Relaxed point defects in AgCuZrTe3 (C2/m)

Each is one defect in a periodic cell, named by the atoms that it adds and removes. Nearby atoms may have rearranged, and its site needn't be the most stable one. Unless it was free, the lattice is the bulk crystal's, which may come from another functional.

Ag in place of one Zr atom (Ag9Cu8Te24Zr7, charge -1), relaxed in r2SCAN+rVV10:
48
Lattice="-0.7773 -8.1906 7.5726 0.7773 -8.1906 -7.5726 10.2684 -6.143 0.0516" pbc="T T T"
Te 9.178 -12.322 -6.239
Te 5.786 -10.355 -5.997
Te 1.904 -8.14 -4.817
Ag 4.612 -8.219 -4.55
Ag 4.691 -12.339 -4.196
Ag 6.401 -14.448 -3.274
Ag 6.423 -10.212 -3.342
Te 9.04 -18.46 -2.566
Te 9.064 -10.271 -2.554
Te 9.043 -14.365 -2.54
Te 5.345 -8.188 -1.563
Te 5.379 -12.272 -1.496
Te 5.286 -16.383 -1.402
Te 1.817 -14.161 -1.365
Te 1.876 -10.195 -1.287
Te 1.878 -6.162 -1.288
Cu 9.459 -20.508 -1.015
Cu 9.455 -16.418 -1.002
Cu 9.461 -12.314 -1.005
Cu 9.5 -8.236 -0.996
Zr 7.285 -18.43 -0.358
Zr 7.309 -10.194 -0.375
Zr 7.334 -6.178 -0.375
Zr 7.309 -14.333 -0.331
Ag 2.572 -16.267 0.32
Zr 2.977 -12.305 0.382
Zr 2.989 -8.194 0.421
Zr 2.99 -4.101 0.381
Cu 0.825 -14.304 1.06
Cu 0.818 -10.205 1.066
Cu 0.812 -6.096 1.062
Cu 0.908 -1.972 1.088
Te 8.403 -12.259 1.344
Te 8.404 -16.404 1.358
Te 8.414 -8.205 1.356
Te 4.99 -14.277 1.57
Te 4.929 -10.217 1.58
Te 4.927 -6.198 1.578
Te 1.247 -12.267 2.615
Te 1.194 -8.146 2.611
Te 1.253 -4.032 2.62
Ag 3.916 -12.287 3.368
Ag 3.776 -8.202 3.462
Ag 5.658 -14.402 4.222
Ag 5.623 -10.137 4.285
Te 8.302 -14.385 5.011
Te 4.599 -12.313 6.064
Te 1.102 -10.323 6.269

Ag in place of one Zr atom (Ag9Cu8Te24Zr7, charge -2, atomic moments summing to 0.7 μB), relaxed in r2SCAN+rVV10:
48
Lattice="-0.7773 -8.1906 7.5726 0.7773 -8.1906 -7.5726 10.2684 -6.143 0.0516" pbc="T T T"
Te 9.16 -12.322 -6.248
Te 5.767 -10.353 -6.001
Te 1.887 -8.134 -4.81
Ag 4.599 -8.216 -4.522
Ag 4.693 -12.337 -4.182
Ag 6.424 -10.209 -3.354
Ag 6.413 -14.448 -3.299
Te 9.045 -18.457 -2.568
Te 9.066 -10.276 -2.559
Te 9.053 -14.368 -2.54
Te 5.359 -8.188 -1.567
Te 5.386 -12.281 -1.491
Te 5.31 -16.382 -1.408
Te 1.823 -14.17 -1.361
Te 1.899 -10.208 -1.275
Te 1.899 -6.151 -1.28
Cu 9.463 -20.507 -1.017
Cu 9.472 -16.419 -1.001
Cu 9.479 -12.315 -1.009
Cu 9.501 -8.24 -0.997
Zr 7.292 -18.431 -0.372
Zr 7.31 -10.195 -0.392
Zr 7.332 -6.175 -0.387
Zr 7.312 -14.332 -0.348
Ag 2.594 -16.272 0.337
Zr 2.971 -12.331 0.404
Zr 2.981 -8.194 0.44
Zr 2.983 -4.075 0.404
Cu 0.809 -14.308 1.061
Cu 0.817 -10.213 1.071
Cu 0.813 -6.089 1.064
Cu 0.886 -1.968 1.096
Te 8.402 -12.26 1.334
Te 8.393 -8.207 1.349
Te 8.399 -16.401 1.352
Te 4.977 -14.271 1.572
Te 4.91 -10.216 1.563
Te 4.914 -6.198 1.563
Te 1.24 -12.269 2.619
Te 1.188 -8.145 2.611
Te 1.255 -4.031 2.624
Ag 3.91 -12.286 3.383
Ag 3.772 -8.2 3.47
Ag 5.662 -14.4 4.213
Ag 5.63 -10.14 4.261
Te 8.304 -14.385 5.012
Te 4.607 -12.306 6.068
Te 1.101 -10.319 6.274

Cu in place of one Te atom (Ag8Cu9Te23Zr8, charge +1), loosely relaxed in r2SCAN+rVV10:
48
Lattice="-0.7773 -8.1906 7.5726 0.7773 -8.1906 -7.5726 10.2684 -6.143 0.0516" pbc="T T T"
Te 9.175 -12.256 -6.242
Te 5.687 -10.204 -5.966
Te 1.92 -8.149 -4.938
Ag 4.626 -12.217 -4.198
Ag 4.465 -8.228 -3.95
Ag 6.41 -14.308 -3.389
Ag 6.372 -10.056 -3.211
Te 9.058 -18.461 -2.581
Te 9.048 -14.385 -2.594
Te 9.059 -10.282 -2.567
Te 5.338 -16.374 -1.519
Te 5.363 -12.233 -1.534
Cu 5.556 -8.208 -1.406
Te 1.884 -14.348 -1.294
Te 1.945 -10.219 -1.338
Te 1.915 -6.131 -1.316
Cu 9.479 -20.489 -1.027
Cu 9.498 -16.41 -1.041
Cu 9.497 -12.355 -1.039
Cu 9.427 -8.223 -1.029
Zr 7.313 -18.402 -0.405
Zr 7.31 -14.363 -0.405
Zr 7.36 -10.319 -0.352
Zr 7.325 -6.066 -0.358
Zr 2.963 -12.306 0.411
Zr 2.953 -8.183 0.398
Zr 2.934 -4.072 0.429
Zr 2.923 -16.388 0.473
Cu 0.826 -10.228 1.002
Cu 0.81 -6.106 1.042
Cu 0.81 -14.288 1.069
Cu 0.737 -2.021 1.089
Te 8.414 -16.39 1.316
Te 8.412 -12.344 1.328
Te 8.312 -8.192 1.295
Te 4.919 -10.221 1.455
Te 4.894 -6.163 1.459
Te 4.914 -14.383 1.605
Te 1.226 -12.226 2.6
Te 1.246 -8.177 2.558
Te 1.19 -4.074 2.615
Ag 3.877 -12.348 3.364
Ag 3.881 -8.194 3.357
Ag 5.643 -10.251 4.185
Ag 5.554 -14.536 4.373
Te 8.251 -14.359 5.014
Te 4.56 -12.314 6.045
Te 1.086 -10.21 6.319

Cu in place of one Te atom (Ag8Cu9Te23Zr8, charge -1), loosely relaxed in r2SCAN+rVV10:
48
Lattice="-0.7773 -8.1906 7.5726 0.7773 -8.1906 -7.5726 10.2684 -6.143 0.0516" pbc="T T T"
Te 9.092 -12.355 -6.284
Te 5.678 -10.192 -6.038
Te 1.868 -8.166 -5.01
Ag 4.676 -12.107 -4.196
Ag 4.296 -8.263 -3.883
Ag 6.368 -14.256 -3.309
Ag 6.416 -9.796 -3.274
Te 9.034 -18.479 -2.574
Te 9.034 -14.391 -2.57
Te 9.039 -10.303 -2.55
Te 5.342 -16.393 -1.529
Te 5.352 -12.189 -1.535
Cu 5.388 -8.243 -1.365
Te 1.863 -14.365 -1.318
Te 1.965 -10.223 -1.312
Te 1.954 -6.174 -1.283
Cu 9.434 -20.514 -1.031
Cu 9.495 -16.427 -1.029
Cu 9.506 -12.366 -1.027
Cu 9.429 -8.237 -1.003
Zr 7.295 -18.445 -0.389
Zr 7.299 -14.34 -0.374
Zr 7.231 -10.165 -0.383
Zr 7.189 -6.278 -0.39
Zr 2.904 -16.41 0.427
Zr 2.964 -12.357 0.405
Zr 3.112 -8.207 0.412
Zr 2.964 -4.068 0.428
Cu 0.748 -14.296 1.021
Cu 0.852 -10.242 1.032
Cu 0.824 -6.118 1.051
Cu 0.761 -2.067 1.053
Te 8.415 -16.411 1.318
Te 8.378 -12.278 1.298
Te 8.36 -8.227 1.372
Te 4.881 -14.437 1.536
Te 4.915 -10.327 1.557
Te 4.91 -6.117 1.569
Te 1.219 -12.287 2.595
Te 1.288 -8.183 2.556
Te 1.225 -4.078 2.622
Ag 3.882 -12.507 3.368
Ag 3.935 -8.223 3.352
Ag 5.603 -14.856 4.298
Ag 5.586 -10.369 4.258
Te 8.235 -14.383 5.022
Te 4.549 -12.422 6.034
Te 1.083 -10.248 6.267

Cu in place of one Zr atom (Ag8Cu9Te24Zr7, charge -3), loosely relaxed in r2SCAN+rVV10:
48
Lattice="-0.7773 -8.1906 7.5726 0.7773 -8.1906 -7.5726 10.2684 -6.143 0.0516" pbc="T T T"
Te 9.132 -12.322 -6.254
Te 5.766 -10.334 -6.033
Te 1.897 -8.137 -4.777
Ag 4.593 -8.206 -4.642
Ag 4.733 -12.323 -4.184
Ag 6.435 -10.177 -3.385
Ag 6.454 -14.469 -3.343
Te 9.104 -18.488 -2.571
Te 9.083 -10.257 -2.574
Te 9.088 -14.369 -2.543
Te 5.361 -8.188 -1.601
Te 5.398 -12.292 -1.501
Te 5.351 -16.39 -1.434
Te 1.935 -10.24 -1.272
Te 1.935 -6.115 -1.275
Te 1.902 -14.32 -1.227
Cu 9.515 -20.518 -0.994
Cu 9.512 -16.431 -1.012
Cu 9.508 -12.298 -1.03
Cu 9.518 -8.24 -0.99
Zr 7.32 -18.436 -0.404
Zr 7.32 -14.339 -0.383
Zr 7.313 -10.178 -0.419
Zr 7.326 -6.173 -0.405
Cu 1.967 -16.325 0.384
Zr 2.969 -12.35 0.45
Zr 2.975 -8.186 0.433
Zr 2.974 -4.03 0.443
Cu 0.822 -10.209 1.061
Cu 0.819 -6.082 1.055
Cu 0.77 -14.263 1.165
Cu 0.822 -2.019 1.191
Te 8.404 -16.403 1.33
Te 8.412 -12.261 1.303
Te 8.368 -8.215 1.35
Te 4.975 -14.274 1.546
Te 4.91 -10.211 1.536
Te 4.914 -6.195 1.537
Te 1.195 -8.144 2.6
Te 1.254 -12.22 2.656
Te 1.269 -4.07 2.663
Ag 3.937 -12.285 3.392
Ag 3.785 -8.209 3.458
Ag 5.672 -14.412 4.187
Ag 5.69 -10.127 4.217
Te 8.313 -14.383 5.018
Te 4.615 -12.292 6.063
Te 1.13 -10.196 6.376

Cu in place of one Zr atom (Ag8Cu9Te24Zr7, charge -1), loosely relaxed in r2SCAN+rVV10:
48
Lattice="-0.7773 -8.1906 7.5726 0.7773 -8.1906 -7.5726 10.2684 -6.143 0.0516" pbc="T T T"
Te 9.169 -12.316 -6.237
Te 5.798 -10.355 -6.017
Ag 4.611 -8.205 -4.798
Te 1.943 -8.143 -4.848
Ag 4.735 -12.32 -4.191
Ag 6.414 -10.154 -3.354
Ag 6.425 -14.469 -3.275
Te 9.084 -18.477 -2.562
Te 9.07 -10.264 -2.564
Te 9.073 -14.364 -2.541
Te 5.354 -8.176 -1.575
Te 5.392 -12.266 -1.501
Te 5.303 -16.386 -1.402
Te 1.901 -14.307 -1.259
Te 1.902 -10.238 -1.288
Te 1.901 -6.12 -1.293
Cu 9.498 -20.513 -1
Cu 9.481 -16.422 -1
Cu 9.481 -12.306 -1.013
Cu 9.51 -8.238 -0.992
Zr 7.315 -18.421 -0.369
Zr 7.321 -10.191 -0.384
Zr 7.336 -6.177 -0.38
Zr 7.325 -14.339 -0.344
Cu 1.822 -16.343 0.268
Zr 3.01 -12.296 0.422
Zr 3.002 -8.194 0.408
Zr 3.02 -4.1 0.415
Cu 0.805 -14.235 1.115
Cu 0.826 -10.212 1.061
Cu 0.825 -6.098 1.056
Cu 0.846 -2.066 1.145
Te 8.423 -12.254 1.333
Te 8.412 -16.403 1.357
Te 8.404 -8.208 1.369
Te 5.001 -14.249 1.561
Te 4.936 -10.211 1.58
Te 4.939 -6.196 1.581
Te 1.206 -8.153 2.594
Te 1.263 -12.232 2.651
Te 1.278 -4.077 2.657
Ag 3.94 -12.278 3.386
Ag 3.783 -8.203 3.463
Ag 5.665 -14.411 4.211
Ag 5.66 -10.111 4.281
Te 8.308 -14.382 5.02
Te 4.617 -12.299 6.068
Te 1.131 -10.22 6.346

Cu in place of one Zr atom (Ag8Cu9Te24Zr7, charge -2, atomic moments summing to 0.7 μB), loosely relaxed in r2SCAN+rVV10:
48
Lattice="-0.7773 -8.1906 7.5726 0.7773 -8.1906 -7.5726 10.2684 -6.143 0.0516" pbc="T T T"
Te 9.151 -12.311 -6.245
Te 5.77 -10.33 -6.024
Te 1.927 -8.141 -4.828
Ag 4.613 -8.203 -4.653
Ag 4.733 -12.319 -4.186
Ag 6.433 -10.173 -3.372
Ag 6.436 -14.465 -3.316
Te 9.091 -18.478 -2.564
Te 9.079 -10.263 -2.572
Te 9.077 -14.367 -2.541
Te 5.361 -8.18 -1.59
Te 5.399 -12.279 -1.501
Te 5.333 -16.384 -1.423
Te 1.916 -10.244 -1.275
Te 1.918 -6.113 -1.284
Te 1.896 -14.318 -1.25
Cu 9.501 -20.514 -1
Cu 9.493 -16.424 -1.003
Cu 9.493 -12.303 -1.022
Cu 9.516 -8.241 -0.992
Zr 7.312 -18.422 -0.39
Zr 7.319 -14.341 -0.367
Zr 7.318 -10.189 -0.405
Zr 7.331 -6.174 -0.395
Cu 1.908 -16.338 0.32
Zr 3.001 -12.33 0.445
Zr 2.989 -8.194 0.423
Zr 3.011 -4.066 0.438
Cu 0.785 -14.243 1.127
Cu 0.82 -10.208 1.063
Cu 0.818 -6.095 1.053
Cu 0.837 -2.056 1.156
Te 8.4 -16.405 1.344
Te 8.409 -12.26 1.315
Te 8.392 -8.209 1.357
Te 4.976 -14.27 1.556
Te 4.918 -10.207 1.556
Te 4.911 -6.2 1.557
Te 1.204 -8.147 2.598
Te 1.255 -12.227 2.656
Te 1.272 -4.082 2.661
Ag 3.94 -12.28 3.391
Ag 3.782 -8.208 3.462
Ag 5.678 -14.402 4.197
Ag 5.675 -10.117 4.245
Te 8.316 -14.383 5.017
Te 4.618 -12.292 6.066
Te 1.13 -10.207 6.353

Zr in place of one Te atom (Ag8Cu8Te23Zr9, charge +2), loosely relaxed in r2SCAN+rVV10:
48
Lattice="-0.7773 -8.1906 7.5726 0.7773 -8.1906 -7.5726 10.2684 -6.143 0.0516" pbc="T T T"
Te 9.159 -12.177 -6.213
Te 5.653 -10.092 -5.981
Zr 10.756 -14.234 -5.029
Ag 4.738 -12.195 -4.196
Ag 2.865 -9.466 -4.185
Ag 6.416 -10.054 -3.361
Ag 6.485 -14.338 -3.31
Te 9.179 -14.307 -2.559
Te 9.107 -10.206 -2.555
Te 9.113 -18.471 -2.546
Te 5.357 -16.314 -1.453
Te 5.471 -12.243 -1.527
Te 5.434 -8.147 -1.519
Te 2.045 -10.193 -1.358
Te 1.953 -14.3 -1.255
Te 1.986 -6.108 -1.319
Cu 9.547 -20.507 -0.982
Cu 9.598 -16.412 -1.044
Cu 9.552 -12.234 -1
Cu 9.546 -8.179 -0.968
Zr 7.304 -18.331 -0.429
Zr 7.345 -14.315 -0.356
Zr 7.333 -10.235 -0.413
Zr 7.292 -6.126 -0.422
Zr 3.073 -12.285 0.425
Zr 3.049 -8.167 0.448
Zr 3.044 -4.113 0.453
Zr 2.809 -16.277 0.707
Cu 0.877 -10.197 1.013
Cu 0.852 -6.187 1.007
Cu 0.851 -14.298 1.108
Cu 0.89 -2.087 1.229
Te 8.48 -16.36 1.299
Te 8.428 -12.273 1.334
Te 8.455 -8.179 1.424
Te 4.938 -14.367 1.579
Te 4.971 -10.209 1.568
Te 4.976 -6.119 1.59
Te 1.298 -12.248 2.598
Te 1.254 -8.181 2.601
Te 1.283 -4.221 2.656
Ag 3.959 -12.29 3.398
Ag 3.858 -8.16 3.443
Ag 5.668 -14.423 4.209
Ag 5.7 -10.168 4.227
Te 8.324 -14.348 5.041
Te 4.654 -12.228 6.086
Te 1.164 -10.137 6.435

Zr in place of one Te atom (Ag8Cu8Te23Zr9, charge +4), loosely relaxed in r2SCAN+rVV10:
48
Lattice="-0.7773 -8.1906 7.5726 0.7773 -8.1906 -7.5726 10.2684 -6.143 0.0516" pbc="T T T"
Te 9.136 -12.273 -6.288
Te 5.682 -10.206 -6.099
Te 1.929 -8.184 -5.033
Ag 4.613 -12.264 -4.252
Ag 4.532 -8.21 -4.218
Ag 6.449 -14.32 -3.418
Ag 6.381 -10.21 -3.421
Te 9.028 -10.35 -2.67
Te 9.078 -18.414 -2.613
Te 9.06 -14.423 -2.605
Te 5.368 -12.28 -1.588
Te 5.339 -8.205 -1.565
Te 5.377 -16.378 -1.52
Te 1.879 -14.298 -1.368
Te 1.888 -6.161 -1.355
Te 1.7 -10.237 -1.202
Cu 9.476 -20.439 -1.061
Cu 9.484 -12.394 -1.064
Cu 9.458 -8.221 -1.13
Cu 9.201 -16.402 -0.827
Zr 7.289 -18.442 -0.483
Zr 7.281 -14.308 -0.472
Zr 7.239 -10.243 -0.392
Zr 7.217 -6.12 -0.377
Zr 2.978 -12.286 0.322
Zr 2.939 -8.222 0.348
Zr 2.963 -16.307 0.399
Zr 3.006 -4.174 0.395
Cu 0.76 -14.37 0.967
Cu 0.759 -6.05 0.976
Cu 0.804 -2.015 0.959
Cu 0.521 -10.222 1.094
Te 8.411 -8.194 1.218
Te 8.362 -12.309 1.279
Te 4.921 -14.355 1.514
Te 4.86 -10.225 1.498
Te 4.873 -6.189 1.524
Te 1.207 -4.031 2.528
Te 1.189 -12.323 2.552
Te 1.154 -8.111 2.574
Ag 3.864 -12.281 3.293
Ag 3.808 -8.202 3.397
Zr 9.864 -16.397 3.816
Ag 5.696 -10.214 4.13
Ag 5.566 -14.369 4.196
Te 8.219 -14.299 4.913
Te 4.596 -12.26 5.967
Te 1.189 -10.229 6.181

Zr in place of one Te atom (Ag8Cu8Te23Zr9, charge +6), loosely relaxed in r2SCAN+rVV10:
48
Lattice="-0.7773 -8.1906 7.5726 0.7773 -8.1906 -7.5726 10.2684 -6.143 0.0516" pbc="T T T"
Te 9.101 -12.263 -6.287
Te 5.68 -10.208 -6.093
Te 1.915 -8.158 -4.985
Ag 4.628 -12.211 -4.286
Ag 4.497 -8.213 -4.17
Ag 6.367 -14.341 -3.429
Ag 6.43 -10.134 -3.442
Te 8.98 -18.604 -2.683
Te 8.973 -14.263 -2.613
Te 9.038 -10.283 -2.641
Cu 9.516 -16.452 -1.595
Te 5.292 -12.169 -1.646
Te 5.425 -16.374 -1.471
Te 5.341 -8.184 -1.549
Te 1.864 -14.341 -1.38
Te 1.829 -6.135 -1.348
Te 1.8 -10.242 -1.233
Cu 9.458 -20.521 -1.042
Cu 9.439 -12.301 -1.023
Cu 9.49 -8.216 -1.04
Zr 7.116 -18.658 -0.578
Zr 7.084 -14.075 -0.552
Zr 7.236 -10.179 -0.352
Zr 7.239 -6.173 -0.351
Zr 2.985 -12.356 0.293
Zr 2.939 -8.141 0.325
Zr 2.988 -4.205 0.448
Zr 2.965 -16.288 0.455
Cu 0.733 -14.396 0.952
Cu 0.707 -6.018 0.989
Cu 0.801 -2.014 1.069
Te 8.305 -12.3 1.303
Cu 1.156 -10.233 1.254
Te 8.413 -8.196 1.297
Te 4.923 -14.356 1.535
Te 4.816 -10.209 1.481
Te 4.87 -6.209 1.53
Te 1.148 -12.388 2.579
Te 1.089 -8.066 2.59
Te 1.196 -4.053 2.59
Ag 3.857 -12.318 3.252
Ag 3.743 -8.187 3.426
Zr -0.226 -10.263 3.927
Ag 5.597 -10.203 4.093
Ag 5.611 -14.409 4.193
Te 8.242 -14.36 4.936
Te 4.509 -12.37 5.932
Te 1.22 -10.233 6.306

Zr in place of one Te atom (Ag8Cu8Te23Zr9, charge -2), loosely relaxed in r2SCAN+rVV10:
48
Lattice="-0.7773 -8.1906 7.5726 0.7773 -8.1906 -7.5726 10.2684 -6.143 0.0516" pbc="T T T"
Te 9.314 -12.016 -6.18
Te 5.705 -10.165 -6.061
Te 2.087 -8.181 -5.046
Ag 4.665 -12.011 -4.214
Ag 6.378 -14.246 -3.455
Ag 6.159 -9.613 -3.22
Te 9.025 -18.438 -2.674
Te 9.047 -14.396 -2.67
Ag 3.757 -8.228 -2.682
Te 8.889 -10.272 -2.594
Te 5.343 -16.369 -1.629
Te 5.426 -12.186 -1.597
Te 1.895 -14.348 -1.396
Te 1.927 -10.31 -1.414
Te 1.906 -6.058 -1.404
Cu 9.543 -20.37 -1.051
Cu 9.501 -16.415 -1.112
Cu 9.56 -12.448 -1.058
Cu 9.185 -8.204 -1.094
Zr 5.858 -8.234 -0.633
Zr 7.286 -18.363 -0.46
Zr 7.292 -14.391 -0.45
Zr 7.504 -10.575 -0.187
Zr 7.429 -5.807 -0.22
Zr 2.98 -16.408 0.341
Zr 2.91 -8.184 0.301
Zr 3.079 -12.388 0.359
Zr 3.001 -3.986 0.366
Cu 0.899 -14.291 1.011
Cu 0.85 -10.238 0.96
Cu 0.877 -6.104 1.002
Cu 0.753 -2.028 1.007
Te 8.442 -16.398 1.251
Te 8.273 -8.169 1.281
Te 8.535 -12.599 1.41
Te 4.928 -10.243 1.394
Te 4.897 -6.152 1.391
Te 4.941 -14.458 1.513
Te 1.342 -12.232 2.542
Te 1.242 -8.195 2.568
Te 1.242 -4.059 2.555
Ag 3.969 -12.564 3.346
Ag 3.868 -8.175 3.28
Ag 5.589 -10.287 4.127
Ag 5.354 -14.974 4.384
Te 8.085 -14.328 4.998
Te 4.6 -12.339 5.991
Te 1.026 -10.221 6.224

Zr in place of one Te atom (Ag8Cu8Te23Zr9, charge +3, atomic moments summing to 0.6 μB), loosely relaxed in r2SCAN+rVV10:
48
Lattice="-0.7773 -8.1906 7.5726 0.7773 -8.1906 -7.5726 10.2684 -6.143 0.0516" pbc="T T T"
Te 9.136 -12.265 -6.286
Te 5.688 -10.204 -6.092
Te 1.933 -8.186 -5.028
Ag 4.614 -12.269 -4.25
Ag 4.529 -8.212 -4.208
Ag 6.455 -14.325 -3.422
Ag 6.369 -10.21 -3.408
Te 9.013 -10.336 -2.674
Te 9.081 -18.41 -2.606
Te 9.064 -14.422 -2.596
Te 5.367 -12.291 -1.584
Te 5.385 -16.369 -1.52
Te 5.325 -8.206 -1.542
Te 1.876 -14.31 -1.365
Te 1.879 -6.139 -1.359
Te 1.708 -10.239 -1.221
Cu 9.474 -20.439 -1.059
Cu 9.479 -12.385 -1.062
Cu 9.457 -8.221 -1.125
Cu 9.188 -16.404 -0.814
Zr 7.294 -18.435 -0.478
Zr 7.289 -14.308 -0.462
Zr 7.267 -10.255 -0.408
Zr 7.233 -6.124 -0.378
Zr 2.974 -12.289 0.321
Zr 2.921 -8.209 0.346
Zr 2.954 -16.329 0.388
Zr 2.99 -4.154 0.386
Cu 0.762 -14.371 0.974
Cu 0.76 -6.051 0.983
Cu 0.813 -2.018 0.962
Cu 0.529 -10.222 1.071
Te 8.414 -8.2 1.222
Te 8.365 -12.318 1.293
Te 4.92 -14.37 1.514
Te 4.877 -10.218 1.476
Te 4.877 -6.178 1.515
Te 1.204 -12.314 2.54
Te 1.21 -4.034 2.541
Te 1.169 -8.125 2.57
Ag 3.873 -12.274 3.287
Ag 3.816 -8.208 3.393
Zr 9.83 -16.397 3.776
Ag 5.706 -10.214 4.121
Ag 5.55 -14.373 4.207
Te 8.2 -14.303 4.924
Te 4.598 -12.255 5.971
Te 1.177 -10.225 6.184

Zr in place of one Te atom (Ag8Cu8Te23Zr9, charge +1, atomic moments summing to 0.6 μB), loosely relaxed in r2SCAN+rVV10:
48
Lattice="-0.7773 -8.1906 7.5726 0.7773 -8.1906 -7.5726 10.2684 -6.143 0.0516" pbc="T T T"
Te 9.169 -12.124 -6.201
Te 5.646 -10.098 -5.982
Zr 10.738 -14.248 -5.1
Ag 4.733 -12.184 -4.188
Ag 2.853 -9.42 -4.186
Ag 6.408 -10.036 -3.362
Ag 6.478 -14.334 -3.311
Te 9.111 -18.464 -2.553
Te 9.173 -14.303 -2.571
Te 9.102 -10.202 -2.561
Te 5.353 -16.324 -1.451
Te 5.466 -12.236 -1.521
Te 5.429 -8.128 -1.53
Te 2.041 -10.198 -1.36
Te 1.961 -14.287 -1.259
Te 1.982 -6.114 -1.323
Cu 9.55 -20.487 -0.974
Cu 9.592 -16.405 -1.048
Cu 9.545 -12.236 -1.01
Cu 9.562 -8.195 -0.958
Zr 7.303 -18.352 -0.422
Zr 7.338 -14.31 -0.367
Zr 7.324 -10.197 -0.413
Zr 7.349 -6.127 -0.346
Zr 3.072 -12.29 0.424
Zr 3.053 -8.177 0.44
Zr 3.038 -4.124 0.452
Zr 2.788 -16.284 0.712
Cu 0.879 -10.201 1.011
Cu 0.849 -6.191 1.002
Cu 0.871 -14.305 1.111
Cu 0.888 -2.106 1.227
Te 8.484 -16.341 1.29
Te 8.43 -12.284 1.319
Te 8.45 -8.246 1.417
Te 4.935 -14.371 1.586
Te 4.966 -10.215 1.57
Te 4.975 -6.116 1.592
Te 1.304 -12.246 2.595
Te 1.257 -8.187 2.595
Te 1.285 -4.23 2.654
Ag 3.955 -12.292 3.404
Ag 3.86 -8.159 3.442
Ag 5.69 -14.398 4.224
Ag 5.696 -10.172 4.231
Te 8.336 -14.348 5.072
Te 4.653 -12.254 6.09
Te 1.169 -10.155 6.437

Zr in place of one Te atom (Ag8Cu8Te23Zr9, charge -1, atomic moments summing to 0.7 μB), loosely relaxed in r2SCAN+rVV10:
48
Lattice="-0.7773 -8.1906 7.5726 0.7773 -8.1906 -7.5726 10.2684 -6.143 0.0516" pbc="T T T"
Te 9.324 -12.013 -6.186
Te 5.714 -10.16 -6.044
Te 2.071 -8.18 -5.026
Ag 4.655 -12 -4.205
Ag 6.37 -14.254 -3.457
Ag 6.144 -9.616 -3.222
Te 9.028 -18.446 -2.678
Te 9.038 -14.395 -2.674
Ag 3.766 -8.219 -2.708
Te 8.889 -10.266 -2.583
Te 5.339 -16.372 -1.634
Te 5.429 -12.185 -1.595
Te 1.889 -14.362 -1.378
Te 1.928 -10.308 -1.399
Te 1.908 -6.064 -1.38
Cu 9.548 -20.369 -1.056
Cu 9.503 -16.419 -1.119
Cu 9.558 -12.446 -1.062
Cu 9.239 -8.197 -1.071
Zr 5.875 -8.211 -0.665
Zr 7.273 -18.355 -0.478
Zr 7.284 -14.419 -0.469
Zr 7.5 -10.588 -0.214
Zr 7.42 -5.77 -0.249
Zr 2.884 -8.195 0.32
Zr 3.004 -16.413 0.373
Zr 3.078 -12.416 0.357
Zr 3.011 -3.952 0.373
Cu 0.901 -14.298 1.024
Cu 0.851 -10.249 0.959
Cu 0.877 -6.106 1.012
Cu 0.753 -2.021 1.017
Te 8.458 -16.408 1.249
Te 8.288 -8.165 1.284
Te 8.531 -12.594 1.401
Te 4.916 -10.237 1.394
Te 4.876 -6.155 1.393
Te 4.954 -14.454 1.518
Te 1.343 -12.233 2.547
Te 1.234 -8.208 2.56
Te 1.245 -4.062 2.556
Ag 3.966 -12.569 3.337
Ag 3.856 -8.179 3.282
Ag 5.597 -10.277 4.114
Ag 5.346 -14.979 4.359
Te 8.081 -14.329 5.002
Te 4.595 -12.338 5.981
Te 1.026 -10.211 6.242

Zr in place of one Ag atom (Ag7Cu8Te24Zr9, charge +3), loosely relaxed in r2SCAN+rVV10:
48
Lattice="-0.7773 -8.1906 7.5726 0.7773 -8.1906 -7.5726 10.2684 -6.143 0.0516" pbc="T T T"
Te 9.16 -12.249 -6.212
Te 5.648 -10.181 -5.929
Te 1.931 -8.161 -5.089
Zr 4.566 -8.197 -4.287
Ag 4.576 -12.275 -4.135
Ag 6.46 -14.294 -3.36
Ag 6.463 -10.31 -3.262
Te 9.074 -18.448 -2.579
Te 9.096 -14.387 -2.571
Te 9.108 -10.324 -2.552
Te 5.388 -8.179 -1.578
Te 5.384 -16.371 -1.489
Te 5.375 -12.327 -1.452
Te 1.863 -14.237 -1.328
Te 1.897 -10.207 -1.301
Te 1.898 -6.162 -1.297
Cu 9.46 -20.494 -1.024
Cu 9.495 -16.419 -1.009
Cu 9.504 -12.351 -0.995
Cu 9.413 -8.242 -1.039
Zr 7.361 -18.396 -0.398
Zr 7.371 -14.371 -0.395
Zr 7.364 -6.063 -0.351
Zr 7.387 -10.349 -0.335
Zr 2.88 -16.383 0.137
Zr 2.94 -12.207 0.43
Zr 2.925 -4.166 0.436
Zr 2.952 -8.194 0.469
Cu 0.774 -14.224 1.018
Cu 0.725 -2.092 1.016
Cu 0.801 -10.198 1.062
Cu 0.807 -6.136 1.077
Te 8.329 -8.204 1.316
Te 8.409 -16.395 1.355
Te 8.408 -12.363 1.375
Te 4.926 -10.264 1.55
Te 4.875 -14.413 1.64
Te 4.91 -6.125 1.55
Te 1.193 -12.232 2.614
Te 1.224 -8.167 2.639
Te 1.174 -4.076 2.612
Ag 3.809 -12.29 3.429
Ag 3.87 -8.189 3.404
Ag 5.663 -10.264 4.218
Ag 5.692 -14.247 4.285
Te 8.326 -14.361 5.018
Te 4.588 -12.244 6.116
Te 1.066 -10.309 6.256
